Relaxed structures from a DFT study of these cases:
- an O vacancy with added H and F near the interface of amorphous HfO2 on amorphous In2O3
- an O vacancy near the interface of amorphous HfO2 on amorphous In2O3

They can include metastable forms and reference structures, such as a clean host or a free molecule. Learned potentials proposed many of the starting structures, and made any amorphous part.

A periodic cell (FHHf40In52O157, charge +2), relaxed in r2SCAN:
251
Lattice="11 0 0 0 11 0 0 0 26.2338" pbc="T T T"
O 10.877 9.493 0.009
Hf 7.719 8.138 0.228
Hf 5.591 5.472 0.337
O 9.528 7.152 0.274
O 5.833 9.462 0.266
O 10.994 4.581 0.414
O 3.9 6.441 0.524
In 9.835 0.237 0.641
O 1.066 0.834 0.569
In 1.811 5.7 0.579
O 7.73 0.879 0.753
O 2.726 3.682 0.993
O 2.788 9.68 1.113
In 5.731 0.336 1.4
In 0.768 2.912 1.409
In 4.301 8.285 1.403
O 3.787 1.272 1.595
O 6.518 7.166 1.645
O 8.664 9.345 1.677
O 9.911 1.994 1.892
In 10.728 8.327 1.896
In 7.928 2.852 2.047
O 5.587 4.596 2.111
O 1.521 7.255 2.08
In 2.129 0.153 2.451
O 6.101 2.011 2.653
In 4.193 3.063 2.702
O 1.012 4.759 2.897
O 8.238 4.68 3.112
O 0.2 10.191 3.062
O 5.632 10.163 3.248
O 1.379 1.956 3.29
In 7.496 9.172 3.349
O 4.268 7.488 3.388
In 6.471 5.943 3.46
In 10.153 5.348 3.61
In 2.368 6.434 3.784
O 10.033 7.47 3.751
In 10.306 1.428 3.916
O 8.261 1.949 4.088
O 3.507 4.503 4.177
O 7.156 7.568 4.516
O 2.686 10.548 4.502
In 6.343 0.935 4.572
O 4.35 1.981 4.659
In 1.581 3.605 4.654
O 10.434 3.424 4.785
In 4.239 9.036 4.842
In 0.788 9.569 5.016
O 7.872 10.398 4.987
O 2.242 8.04 5.282
In 8.268 3.597 5.43
O 6.392 4.998 5.415
O 1.28 5.589 5.56
O 10.73 0.46 5.695
O 9.211 5.494 5.665
In 8.952 7.523 5.666
In 4.79 3.691 5.823
In 3.204 0.857 6.13
O 6.703 2.376 6.222
O 5.107 10.677 6.198
O 1.855 2.56 6.44
O 10.373 8.891 6.483
O 4.611 7.889 6.633
In 9.002 10.56 6.669
In 10.752 4.917 6.964
In 2.612 6.725 6.989
In 6.013 6.316 7.128
O 4.165 5.176 7.247
O 7.559 7.886 7.199
O 9.659 3.088 7.438
In 0.34 1.598 7.516
O 4.215 2.308 7.492
O 1.898 10.887 7.62
In 6.014 1.339 7.872
In 5.73 9.301 7.852
O 1.543 5.015 8.126
O 7.428 10.74 8.156
O 10.058 6.455 8.258
O 10.152 0.101 8.389
In 2.97 3.622 8.519
In 0.387 9.277 8.542
O 7.267 5.141 8.594
O 1.714 7.701 8.61
In 8.258 7.148 9.081
O 5.924 7.637 9.127
O 4.742 10.916 9.05
In 8.698 3.493 9.303
O 1.517 2.174 9.361
In 2.681 0.357 9.585
O 6.632 2.357 9.607
In 0.65 6.074 9.665
O 9.559 8.848 9.693
O 10.409 4.399 10.027
In 8.695 10.82 9.971
O 4.022 4.205 10.19
In 6.015 4.46 10.161
O 1.315 10.033 10.443
O 9.362 1.8 10.621
In 5.588 0.796 10.868
In 0.379 2.917 11.06
O 6.579 9.927 11.102
O 7.907 7.257 11.203
In 5.691 7.95 11.173
O 7.821 4.234 11.258
O 3.606 1.082 11.359
O 0.429 7.142 11.417
O 1.677 4.742 11.549
O 3.581 7.508 11.48
O 5.723 5.87 11.762
In 9.66 8.256 11.802
In 1.911 8.607 11.796
In 3.646 5.411 11.977
O 9.06 10.297 12.043
In 8.308 2.583 12.389
O 6.718 1.251 12.506
O 0.985 1.641 12.719
In 7.737 5.744 12.741
O 10.22 3.697 12.871
In 0.231 5.515 12.933
In 3.065 2.21 13.029
O 4.423 3.716 13.146
In 10.591 0.048 13.193
O 0.264 9.073 13.248
In 7.247 10.336 13.219
O 9.518 6.805 13.41
O 5.9 8.545 13.379
F 3.168 9.19 13.609
H 6.486 7.854 13.769
O 9.268 1.562 13.979
O 7.232 3.623 14.14
O 1.583 3.952 14.253
O 3.973 6.107 14.263
O 6.756 6.181 14.534
O 3.652 0.988 14.61
Hf 0.11 2.67 14.603
O 0.805 6.473 14.706
O 8.686 9.233 14.7
Hf 5.385 4.402 14.796
Hf 4.421 8.08 15.023
O 6.918 0.374 15.122
O 0.428 0.563 15.095
Hf 10.458 8.037 15.114
In 2.204 10.562 15.116
Hf 2.389 5.469 15.542
Hf 7.953 2.276 15.565
O 9.689 3.663 15.64
O 1.269 8.797 15.687
O 3.606 3.874 15.947
O 6.07 8.359 15.984
O 3.873 9.77 16.107
Hf 4.979 0.713 16.205
O 5.915 2.636 16.205
O 9.304 6.555 16.273
Hf 7.229 6.847 16.469
O 3.3 7.163 16.467
Hf 8.127 10.146 16.488
O 9.132 0.911 16.579
O 0.902 2.423 16.596
O 5.754 5.384 16.674
O 10.105 9.468 16.889
Hf 9.428 4.75 17.304
Hf 0.056 0.782 17.434
O 8.038 3.264 17.444
O 1.674 5.042 17.367
O 6.264 10.744 17.45
Hf 2.181 8.495 17.495
O 3.683 1.206 17.617
Hf 2.567 3.131 17.673
O 7.884 8.41 17.722
O 1.587 10.467 17.752
Hf 6.258 4.025 18.008
O 0.584 7.48 18.145
O 7.682 5.647 18.236
O 4.411 3.48 18.545
O 10.596 4.445 18.822
Hf 9.875 8.645 18.805
O 8.481 10.415 18.8
O 1.494 1.672 18.959
O 10.073 1.578 19.051
Hf 6.57 9.693 19.113
O 3.127 9.081 19.226
Hf 2.939 0.177 19.387
Hf 1.188 5.818 19.415
O 5.849 7.855 19.353
O 3.107 6.348 19.516
O 2.142 3.903 19.641
O 9.042 7.228 19.912
O 4.974 10.722 19.899
O 6.151 4.482 20.072
Hf 0.244 2.924 20.165
Hf 7.147 6.416 20.245
O 10.525 9.905 20.21
Hf 8.934 0.608 20.443
Hf 4.118 3.66 20.534
Hf 4.03 7.686 20.514
O 7.21 1.801 20.592
O 0.515 7.402 20.671
O 3.685 1.701 20.767
O 7.203 10.232 21.042
O 0.298 4.897 21.198
O 1.932 10.76 21.206
O 8.448 5.13 21.278
O 9.586 2.48 21.358
O 5.476 6.669 21.5
Hf 5.641 0.769 21.553
Hf 0.857 9.096 21.731
Hf 7.467 3.489 21.841
Hf 9.904 6.528 21.86
O 1.102 2.459 22.002
O 3.212 4.721 21.967
O 7.803 7.577 22.008
O 2.79 8.066 22.041
O 5.386 2.846 22.145
O 9.339 0.109 22.371
O 10.019 8.522 22.634
O 4.258 10.92 22.725
Hf 2.476 1.056 22.836
Hf 8.053 9.552 22.89
Hf 1.332 4.433 23.039
O 6.464 4.791 23.176
O 0.657 6.446 23.219
Hf 10.235 1.773 23.306
Hf 6.486 6.807 23.4
O 6.786 0.326 23.494
O 8.216 2.777 23.525
Hf 4.447 4.399 23.62
O 6.161 8.838 23.627
O 0.819 0.587 23.835
O 3.002 2.821 23.811
O 1.163 9.031 23.816
O 9.221 6.273 23.901
O 10.766 3.642 24.015
O 4.565 6.437 23.962
Hf 2.628 7.308 24.012
O 2.516 5.223 24.509
Hf 5.031 10.299 24.539
Hf 10.48 7.868 24.692
O 8.581 8.999 24.798
O 3.147 0.43 24.867
O 3.531 8.911 24.917
O 9.355 1.103 25.025
Hf 7.435 1.773 25.115
In 9.411 4.744 25.335
O 6.899 6.553 25.421
O 5.003 3.873 25.503
O 5.496 1.116 25.584
O 1.288 7.37 25.612
Hf 1.784 10.091 25.561
In 3.557 2.241 25.88
O 7.843 3.599 26.197

A periodic cell (FHHf40In52O157), relaxed in r2SCAN:
251
Lattice="11 0 0 0 11 0 0 0 26.2338" pbc="T T T"
O 10.878 9.49 0.004
O 9.511 7.13 0.236
Hf 7.701 8.157 0.229
O 5.859 9.483 0.204
Hf 5.518 5.539 0.322
O 0.002 4.577 0.408
O 3.842 6.525 0.514
In 9.838 0.242 0.635
O 1.069 0.834 0.554
O 7.742 0.858 0.721
In 1.779 5.728 0.684
O 2.724 3.702 0.977
O 2.809 9.692 1.107
In 5.741 0.354 1.374
In 0.772 2.912 1.409
In 4.35 8.333 1.489
O 3.787 1.286 1.571
O 6.449 7.223 1.63
O 8.667 9.319 1.666
O 9.907 1.998 1.874
In 10.713 8.351 1.931
In 7.94 2.902 2.042
O 5.554 4.632 2.075
O 1.511 7.307 2.127
In 2.14 0.157 2.462
O 6.113 2.031 2.61
In 4.194 3.073 2.696
O 1.031 4.787 2.883
O 8.258 4.799 2.92
O 5.596 10.109 3.138
O 0.185 10.219 3.054
O 1.377 1.963 3.272
In 7.48 9.176 3.345
O 4.258 7.457 3.425
In 6.48 5.936 3.451
In 10.142 5.335 3.604
In 2.353 6.445 3.833
O 10.035 7.462 3.758
In 10.283 1.423 3.906
O 8.252 2.041 4.073
O 3.508 4.49 4.18
In 6.344 0.954 4.546
O 7.154 7.568 4.512
O 2.676 10.533 4.477
O 4.357 1.962 4.624
O 10.447 3.425 4.744
In 1.588 3.593 4.661
In 4.221 9.011 4.869
O 7.904 10.467 4.899
In 0.783 9.576 5.033
O 2.227 8.04 5.33
O 6.419 4.968 5.391
In 8.306 3.556 5.557
O 1.302 5.567 5.585
O 10.719 0.461 5.687
O 9.225 5.473 5.664
In 8.953 7.504 5.664
In 4.802 3.671 5.813
In 3.213 0.826 6.119
O 5.106 10.631 6.128
O 6.694 2.357 6.22
O 1.85 2.53 6.448
O 10.362 8.875 6.486
O 4.612 7.842 6.634
In 8.999 10.547 6.647
In 10.777 4.904 6.986
In 2.639 6.705 7.038
In 6.017 6.275 7.123
O 7.559 7.84 7.216
O 4.183 5.126 7.269
O 9.652 3.067 7.418
In 0.348 1.541 7.537
O 4.229 2.264 7.456
O 1.89 10.827 7.6
In 5.745 9.271 7.839
In 6.025 1.302 7.862
O 7.427 10.711 8.064
O 1.562 4.981 8.158
O 10.125 6.459 8.261
O 10.151 0.051 8.408
In 2.959 3.543 8.491
O 7.299 5.106 8.584
In 0.378 9.203 8.56
O 1.772 7.66 8.703
O 4.74 10.876 9.002
In 8.305 7.092 9.065
O 5.838 7.583 9.112
In 8.695 3.417 9.319
O 1.541 2.094 9.393
In 2.688 0.246 9.575
O 6.65 2.327 9.599
In 0.666 6.022 9.718
O 9.58 8.788 9.724
O 10.398 4.348 10.011
In 8.678 10.755 9.981
In 6.02 4.426 10.123
O 4.031 4.037 10.194
O 1.316 9.958 10.499
O 9.375 1.755 10.659
In 5.655 0.739 10.831
O 6.796 9.976 10.831
In 0.382 2.871 11.068
In 5.792 7.984 11.114
O 7.9 7.206 11.167
O 7.786 4.197 11.306
O 3.665 0.781 11.396
O 1.625 4.721 11.525
O 0.421 7.106 11.482
O 5.661 5.841 11.697
In 9.639 8.219 11.828
In 3.619 5.214 11.939
In 1.914 8.564 11.879
O 3.631 7.456 12.006
O 9.093 10.261 12.118
In 8.308 2.538 12.408
O 6.715 1.191 12.545
In 7.631 5.754 12.743
O 1.036 1.611 12.769
O 10.222 3.639 12.877
In 3.156 1.935 13.001
In 0.179 5.49 12.977
O 4.473 3.465 13.118
O 5.888 8.726 13.086
In 10.64 0.014 13.235
O 0.235 9.009 13.345
In 7.26 10.293 13.266
O 9.425 6.756 13.422
F 3.201 9.17 13.843
O 9.289 1.551 14.035
O 3.853 5.735 14.108
O 7.244 3.657 14.211
Hf 4.664 7.618 14.244
O 1.498 4.019 14.267
O 6.385 6.226 14.422
Hf 0.126 2.662 14.613
O 3.731 0.862 14.712
Hf 5.3 4.252 14.795
O 0.69 6.448 14.811
O 8.641 9.236 14.772
O 6.958 0.422 15.198
O 0.496 0.552 15.153
Hf 10.414 8.046 15.171
In 2.271 10.498 15.253
Hf 2.336 5.471 15.544
Hf 7.996 2.289 15.595
O 9.709 3.682 15.677
O 5.727 8.349 15.761
O 1.224 8.819 15.779
O 3.552 3.797 15.953
O 3.3 7.222 16.108
O 9.098 6.572 16.21
Hf 5.04 0.784 16.31
O 5.919 2.661 16.255
H 4.652 9.184 16.314
Hf 7.035 6.941 16.397
Hf 8.168 10.184 16.545
O 9.202 0.933 16.637
O 0.922 2.462 16.62
O 5.694 5.372 16.637
O 3.912 9.84 16.594
O 10.034 9.306 16.962
Hf 9.358 4.827 17.283
O 1.755 5.079 17.415
Hf 2.32 8.413 17.426
Hf 0.116 0.827 17.463
O 8.03 3.308 17.472
O 6.347 10.88 17.547
O 7.54 8.483 17.583
O 3.681 1.265 17.683
Hf 2.579 3.135 17.695
O 1.565 10.417 17.798
Hf 6.249 4.081 18.015
O 0.664 7.44 18.108
O 7.588 5.726 18.219
O 4.41 3.547 18.559
O 10.584 4.502 18.774
O 8.558 10.305 18.847
Hf 10.1 8.655 18.943
O 1.48 1.663 18.986
O 10.061 1.605 19.057
Hf 6.591 9.68 19.126
O 3.071 9.04 19.28
Hf 2.933 0.139 19.389
Hf 1.205 5.825 19.388
O 5.797 7.872 19.394
O 3.13 6.354 19.502
O 2.13 3.904 19.658
O 8.976 7.333 19.85
O 4.96 10.691 19.909
O 6.156 4.5 20.092
Hf 0.224 2.963 20.15
Hf 7.121 6.446 20.245
O 10.612 10.008 20.294
Hf 8.939 0.616 20.44
Hf 4.121 3.661 20.543
Hf 4.014 7.687 20.547
O 7.212 1.808 20.574
O 0.433 7.503 20.588
O 3.692 1.703 20.758
O 7.206 10.248 21.042
O 0.292 4.954 21.171
O 8.459 5.166 21.24
O 1.982 10.759 21.238
O 9.577 2.522 21.347
Hf 5.64 0.772 21.542
O 5.477 6.679 21.533
Hf 7.477 3.507 21.814
Hf 0.896 9.122 21.789
O 3.222 4.75 21.95
Hf 9.884 6.573 21.858
O 1.097 2.497 21.983
O 7.814 7.598 21.999
O 5.395 2.853 22.136
O 2.759 8.039 22.075
O 9.316 0.153 22.372
O 10.021 8.564 22.642
O 4.265 10.943 22.725
Hf 2.486 1.086 22.833
Hf 8.045 9.584 22.898
Hf 1.323 4.471 23.017
O 6.48 4.804 23.155
O 0.638 6.487 23.185
Hf 10.233 1.814 23.298
Hf 6.523 6.812 23.416
O 6.789 0.321 23.486
O 8.204 2.765 23.491
Hf 4.454 4.423 23.609
O 6.155 8.842 23.604
O 0.815 0.606 23.794
O 3.016 2.845 23.794
O 9.192 6.299 23.872
O 1.167 9.042 23.858
O 10.749 3.694 23.99
O 4.599 6.447 24.014
Hf 2.635 7.312 24.069
O 2.524 5.237 24.463
Hf 5.04 10.309 24.54
Hf 10.473 7.891 24.704
O 8.568 9.015 24.798
O 3.145 0.456 24.857
O 3.532 8.939 24.907
O 9.379 1.125 25.012
Hf 7.452 1.792 25.114
In 9.405 4.815 25.372
O 6.915 6.54 25.434
O 5 3.909 25.491
O 5.501 1.148 25.56
O 1.259 7.325 25.616
Hf 1.798 10.122 25.588
In 3.57 2.269 25.873
O 7.876 3.582 26.162

A periodic cell (FHHf40In52O157), relaxed in r2SCAN:
251
Lattice="11 0 0 0 11 0 0 0 26.2338" pbc="T T T"
Hf 7.712 8.138 0.23
O 5.847 9.473 0.218
Hf 5.527 5.521 0.318
O 9.523 7.139 0.254
O 10.997 4.575 0.385
O 1.066 0.836 0.544
O 3.847 6.496 0.516
In 9.841 0.231 0.65
O 7.739 0.847 0.731
In 1.781 5.718 0.665
O 2.722 3.691 0.974
O 2.802 9.699 1.093
In 5.737 0.347 1.38
In 0.763 2.909 1.386
In 4.324 8.319 1.453
O 3.789 1.284 1.576
O 6.447 7.21 1.617
O 8.663 9.325 1.665
O 9.896 2.005 1.875
In 10.72 8.35 1.912
In 7.929 2.911 2.036
O 5.572 4.626 2.076
O 1.525 7.313 2.102
In 2.13 0.166 2.444
O 6.111 2.032 2.609
In 4.198 3.082 2.686
O 1.019 4.8 2.856
O 8.263 4.815 2.893
O 0.181 10.228 3.027
O 5.608 10.157 3.187
O 1.366 1.977 3.258
In 6.492 5.953 3.438
O 4.261 7.498 3.414
In 7.487 9.211 3.352
In 10.137 5.362 3.581
In 2.363 6.475 3.809
O 10.064 7.492 3.764
In 10.278 1.469 3.91
O 8.244 2.079 4.084
O 3.514 4.519 4.156
O 7.172 7.584 4.491
O 2.67 10.574 4.477
In 6.339 0.983 4.558
O 4.361 1.997 4.634
In 1.595 3.624 4.622
O 10.453 3.464 4.764
In 4.222 9.057 4.859
O 7.889 10.496 4.924
In 0.768 9.604 5.003
O 2.227 8.081 5.302
O 6.413 4.993 5.39
O 1.308 5.607 5.548
In 8.285 3.591 5.562
O 9.203 5.505 5.621
O 10.708 0.494 5.678
In 8.96 7.538 5.667
In 4.789 3.706 5.816
In 3.209 0.87 6.122
O 6.692 2.373 6.246
O 5.096 10.672 6.169
O 1.861 2.58 6.409
O 10.36 8.927 6.48
O 4.599 7.89 6.645
In 8.975 10.582 6.662
In 10.773 4.945 6.916
In 2.628 6.757 7.003
In 6.017 6.323 7.116
O 4.168 5.183 7.243
O 7.544 7.914 7.178
O 9.652 3.135 7.428
In 0.347 1.624 7.496
O 4.213 2.318 7.486
O 1.891 10.909 7.614
In 6.013 1.359 7.911
In 5.712 9.315 7.862
O 1.536 5.041 8.126
O 10.026 6.462 8.209
O 7.421 10.745 8.172
O 10.149 0.142 8.377
In 2.974 3.646 8.514
In 0.395 9.329 8.516
O 7.281 5.154 8.594
O 1.71 7.734 8.624
In 8.24 7.187 9.07
O 5.935 7.64 9.134
O 4.731 10.929 9.063
In 8.72 3.537 9.321
O 1.511 2.205 9.351
In 2.676 0.388 9.59
O 6.633 2.375 9.645
In 0.601 6.128 9.618
O 9.572 8.863 9.687
In 8.72 10.861 9.961
O 10.411 4.457 10.093
O 4.025 4.236 10.186
In 6.024 4.472 10.158
O 1.287 10.077 10.456
O 9.397 1.835 10.645
In 5.573 0.816 10.894
In 0.393 2.926 11.065
O 7.909 7.282 11.209
In 5.668 7.953 11.18
O 6.488 9.919 11.178
O 7.825 4.25 11.288
O 3.587 1.113 11.381
O 0.443 7.129 11.421
O 3.574 7.493 11.489
O 1.705 4.673 11.634
In 1.915 8.618 11.749
O 5.729 5.877 11.779
In 9.671 8.266 11.786
In 3.653 5.404 11.977
O 9.035 10.297 12.045
In 8.312 2.589 12.402
O 6.726 1.259 12.528
O 0.973 1.637 12.745
In 7.741 5.774 12.733
O 10.22 3.697 12.916
In 0.231 5.513 12.92
In 3.047 2.244 13.045
In 10.588 0.053 13.166
O 4.446 3.716 13.167
In 7.219 10.324 13.217
O 0.257 9.073 13.26
O 9.53 6.817 13.415
O 5.888 8.514 13.431
F 3.181 9.167 13.608
H 6.49 7.834 13.811
O 9.261 1.55 13.998
O 7.231 3.6 14.181
O 1.604 3.91 14.297
O 3.982 6.094 14.292
O 3.649 0.983 14.617
Hf 0.109 2.654 14.611
O 6.778 6.16 14.554
O 0.804 6.445 14.72
O 8.66 9.189 14.729
Hf 5.398 4.388 14.808
Hf 4.413 8.06 15.037
In 2.196 10.536 15.049
O 6.91 0.352 15.139
O 0.419 0.54 15.113
Hf 10.457 8.02 15.102
Hf 2.392 5.447 15.549
Hf 7.951 2.251 15.577
O 9.691 3.638 15.668
O 1.268 8.786 15.689
O 3.618 3.858 15.972
O 6.043 8.323 16.036
O 3.845 9.757 16.114
Hf 4.968 0.693 16.206
O 5.914 2.607 16.234
O 9.312 6.535 16.289
Hf 7.232 6.827 16.48
O 3.292 7.142 16.488
Hf 8.125 10.124 16.494
O 9.129 0.884 16.593
O 0.907 2.403 16.613
O 5.757 5.367 16.693
O 10.109 9.455 16.898
Hf 9.429 4.732 17.314
Hf 0.06 0.755 17.425
O 1.679 5.023 17.379
O 8.04 3.242 17.464
Hf 2.183 8.492 17.491
O 6.253 10.714 17.454
O 3.681 1.182 17.63
Hf 2.571 3.109 17.676
O 7.891 8.389 17.736
O 1.575 10.443 17.795
Hf 6.259 4 18.015
O 7.684 5.626 18.247
O 0.595 7.465 18.155
O 4.418 3.447 18.558
O 10.602 4.427 18.829
Hf 9.881 8.626 18.803
O 8.479 10.397 18.802
O 10.081 1.555 19.047
O 1.501 1.651 18.972
Hf 6.569 9.671 19.114
O 3.139 9.051 19.234
Hf 2.939 0.152 19.393
Hf 1.199 5.8 19.416
O 5.853 7.832 19.366
O 3.122 6.312 19.539
O 2.147 3.882 19.643
O 9.058 7.199 19.908
O 4.978 10.705 19.902
O 6.153 4.464 20.079
Hf 0.252 2.903 20.16
Hf 7.153 6.397 20.248
O 10.52 9.881 20.218
Hf 8.94 0.589 20.436
Hf 4.121 3.636 20.539
Hf 4.036 7.659 20.531
O 7.214 1.781 20.579
O 0.53 7.384 20.68
O 3.678 1.679 20.779
O 7.206 10.213 21.037
O 0.307 4.883 21.196
O 1.934 10.733 21.208
O 9.592 2.462 21.346
O 8.456 5.109 21.276
O 5.486 6.646 21.515
Hf 5.65 0.745 21.557
Hf 0.864 9.074 21.741
Hf 7.471 3.466 21.832
Hf 9.91 6.511 21.858
O 1.106 2.443 21.999
O 3.22 4.707 21.96
O 7.811 7.565 21.992
O 5.394 2.821 22.141
O 2.796 8.033 22.059
O 9.342 0.093 22.365
O 10.022 8.507 22.633
O 4.26 10.895 22.713
Hf 2.489 1.042 22.83
Hf 8.053 9.537 22.884
Hf 1.334 4.42 23.039
O 6.475 4.769 23.168
O 0.637 6.422 23.231
Hf 10.241 1.757 23.3
Hf 6.526 6.781 23.411
O 6.788 0.295 23.475
O 8.219 2.732 23.498
Hf 4.453 4.393 23.617
O 6.16 8.812 23.608
O 0.828 0.564 23.82
O 3.006 2.811 23.801
O 1.166 9.006 23.823
O 9.185 6.265 23.882
O 10.756 3.632 24
O 4.601 6.421 24.002
Hf 2.637 7.288 24.042
O 2.536 5.211 24.479
Hf 5.04 10.279 24.538
Hf 10.479 7.855 24.698
O 8.57 8.982 24.787
O 3.156 0.426 24.852
O 3.53 8.909 24.903
O 9.374 1.078 25.013
Hf 7.451 1.754 25.116
In 9.403 4.755 25.336
O 6.918 6.525 25.43
O 4.996 3.883 25.501
O 5.502 1.12 25.556
O 1.278 7.335 25.614
Hf 1.787 10.096 25.556
In 3.561 2.243 25.873
O 7.869 3.555 26.153
O 10.878 9.485 26.225

A periodic cell (FHHf40In52O157, charge +2), relaxed in r2SCAN:
251
Lattice="11 0 0 0 11 0 0 0 26.2338" pbc="T T T"
O 10.877 9.507 0.025
Hf 7.703 8.17 0.231
Hf 5.541 5.51 0.305
O 9.512 7.162 0.282
O 5.845 9.492 0.256
O 10.947 4.595 0.451
O 3.854 6.48 0.534
O 1.067 0.846 0.571
In 1.774 5.707 0.65
In 9.814 0.239 0.651
O 7.72 0.891 0.757
O 2.707 3.697 0.995
O 2.795 9.697 1.14
In 5.723 0.362 1.393
In 0.754 2.907 1.387
In 4.322 8.314 1.414
O 3.782 1.296 1.594
O 6.479 7.241 1.662
O 8.674 9.364 1.667
O 9.906 2.001 1.892
In 10.724 8.35 1.905
In 7.927 2.877 2.03
O 5.579 4.638 2.083
O 1.515 7.291 2.118
In 2.133 0.175 2.462
O 6.102 2.039 2.649
In 4.202 3.092 2.682
O 1.022 4.784 2.891
O 8.208 4.699 3.147
O 0.201 10.209 3.062
O 5.614 10.161 3.212
O 1.365 1.973 3.28
In 7.485 9.181 3.322
O 4.286 7.469 3.393
In 6.387 6.01 3.459
In 10.151 5.359 3.585
O 10.024 7.468 3.738
In 2.374 6.453 3.803
In 10.304 1.452 3.92
O 8.271 1.98 4.069
O 3.522 4.529 4.155
In 6.349 0.95 4.55
O 7.158 7.602 4.529
O 2.692 10.555 4.488
O 4.331 2.007 4.631
In 1.612 3.604 4.633
O 10.454 3.462 4.798
In 4.251 9.053 4.814
O 7.922 10.435 4.903
In 0.806 9.574 5.004
In 8.217 3.678 5.33
O 2.248 8.05 5.299
O 6.365 5.064 5.401
O 1.337 5.577 5.568
In 8.957 7.533 5.644
O 10.778 0.477 5.682
O 9.218 5.505 5.683
In 4.79 3.717 5.798
In 3.226 0.86 6.111
O 5.131 10.707 6.12
O 6.687 2.455 6.157
O 1.864 2.551 6.433
O 10.385 8.89 6.459
O 4.652 7.918 6.56
In 9.056 10.591 6.602
In 10.799 4.822 6.904
In 2.643 6.718 6.999
In 6.002 6.345 7.141
O 4.179 5.177 7.254
O 7.597 7.861 7.26
In 0.377 1.569 7.54
O 4.242 2.316 7.454
O 9.71 3.031 7.471
O 1.927 10.852 7.603
In 6.06 1.377 7.807
In 5.788 9.344 7.795
O 7.471 10.808 7.949
O 1.56 4.944 8.131
O 10.26 6.44 8.151
O 10.214 0.043 8.386
In 2.988 3.574 8.498
In 0.457 9.214 8.526
O 7.309 5.166 8.609
O 1.807 7.648 8.668
O 4.762 10.948 8.944
In 8.507 7.032 8.971
O 5.627 7.603 9.008
In 8.681 3.417 9.297
O 1.559 2.124 9.393
In 2.722 0.284 9.564
O 6.651 2.402 9.555
In 0.703 5.988 9.688
O 9.676 8.777 9.683
In 8.771 10.769 9.93
O 10.327 4.403 10.055
O 4.071 4.198 10.159
In 6.039 4.536 10.165
O 1.402 9.936 10.457
O 6.877 10.017 10.485
O 9.361 1.774 10.636
In 5.699 0.74 10.767
In 6.11 8.066 10.891
O 8.033 7.112 11.035
In 0.33 2.875 11.058
O 3.712 0.866 11.338
O 7.721 4.191 11.335
O 1.602 4.657 11.483
O 0.447 7.06 11.45
In 9.704 8.216 11.793
O 5.67 6.055 11.878
In 1.901 8.544 11.875
In 3.563 5.146 11.973
O 3.517 7.331 11.974
O 9.115 10.238 12.066
In 8.3 2.535 12.437
O 6.761 1.126 12.467
O 1.001 1.597 12.713
In 7.744 5.733 12.745
O 6.109 8.78 12.838
O 10.173 3.644 12.882
In 3.109 1.925 12.995
In 0.219 5.457 12.993
O 4.44 3.465 13.059
O 0.304 9.012 13.3
In 10.624 10.985 13.283
O 9.47 6.781 13.39
In 7.375 10.351 13.361
Hf 4.872 7.426 13.659
F 3.337 9.041 13.748
O 9.269 1.498 14.033
O 7.205 3.541 14.214
O 1.481 3.985 14.243
O 3.865 5.713 14.179
O 6.51 6.189 14.372
O 3.744 0.833 14.636
Hf 0.118 2.636 14.637
Hf 5.253 4.147 14.831
O 0.706 6.431 14.811
O 8.721 9.283 14.751
O 0.575 0.525 15.118
In 2.328 10.375 15.102
O 6.947 0.343 15.22
Hf 10.408 8 15.206
O 5.482 8.154 15.475
Hf 7.953 2.239 15.644
Hf 2.337 5.476 15.634
O 9.676 3.637 15.691
O 1.204 8.816 15.797
O 3.514 3.751 15.961
H 4.866 8.749 15.993
O 9.029 6.525 16.17
O 5.876 2.591 16.263
Hf 6.975 6.875 16.346
Hf 4.94 0.646 16.362
O 3.21 7.001 16.536
O 3.825 9.832 16.55
O 9.232 0.889 16.639
O 0.913 2.435 16.61
O 5.687 5.293 16.578
Hf 8.186 10.152 16.598
O 9.922 9.074 16.99
Hf 9.329 4.8 17.297
O 1.63 4.956 17.439
O 7.193 8.528 17.406
Hf 0.116 0.844 17.514
O 8.006 3.272 17.494
Hf 2.36 8.467 17.463
O 6.379 10.988 17.597
O 3.6 1.216 17.707
Hf 2.543 3.1 17.731
Hf 6.217 4.037 18.018
O 1.327 10.329 18.067
O 7.535 5.719 18.18
O 0.708 7.409 18.151
O 4.379 3.521 18.569
O 10.511 4.488 18.828
O 8.547 10.203 18.84
O 1.447 1.68 19.01
Hf 10.208 8.646 19.012
O 10.027 1.581 19.084
Hf 6.534 9.701 19.133
O 3.12 9.018 19.332
Hf 2.882 0.127 19.447
Hf 1.202 5.802 19.392
O 5.798 7.885 19.478
O 3.14 6.245 19.631
O 2.101 3.88 19.698
O 8.978 7.33 19.792
O 4.939 10.742 19.908
O 6.15 4.492 20.081
Hf 0.18 2.965 20.183
Hf 7.126 6.441 20.23
O 10.537 10.018 20.428
Hf 8.922 0.57 20.466
O 7.199 1.805 20.605
Hf 4.084 3.694 20.553
O 0.426 7.523 20.625
Hf 4.009 7.637 20.603
O 3.652 1.72 20.798
O 7.183 10.251 21.049
O 0.273 4.962 21.202
O 8.441 5.172 21.265
O 1.958 10.755 21.277
O 9.55 2.505 21.376
Hf 5.609 0.799 21.541
O 5.49 6.618 21.567
Hf 7.467 3.503 21.831
Hf 0.878 9.127 21.848
Hf 9.874 6.575 21.878
O 1.065 2.495 22.022
O 3.194 4.743 22.006
O 7.818 7.605 21.991
O 5.374 2.876 22.143
O 2.759 8.031 22.125
O 9.264 0.167 22.424
O 10.009 8.558 22.694
O 4.256 10.941 22.741
Hf 2.474 1.094 22.853
Hf 8.027 9.578 22.913
Hf 1.308 4.474 23.045
O 6.487 4.777 23.221
O 0.607 6.483 23.229
Hf 10.223 1.804 23.316
Hf 6.543 6.789 23.415
O 6.772 0.321 23.525
O 8.201 2.784 23.526
Hf 4.454 4.413 23.625
O 6.156 8.824 23.64
O 0.803 0.587 23.817
O 3 2.843 23.831
O 9.156 6.299 23.896
O 1.169 9.032 23.898
O 10.745 3.681 24.031
O 4.609 6.427 24.052
Hf 2.645 7.307 24.101
O 2.5 5.237 24.516
Hf 5.035 10.313 24.542
Hf 10.466 7.885 24.727
O 8.57 9.033 24.823
O 3.139 0.446 24.872
O 3.538 8.923 24.967
O 9.364 1.142 25.051
Hf 7.432 1.784 25.114
In 9.384 4.773 25.345
O 4.985 3.884 25.517
O 6.917 6.556 25.456
O 5.486 1.139 25.587
O 1.255 7.337 25.648
Hf 1.79 10.123 25.599
In 3.551 2.26 25.882
O 7.836 3.608 26.199
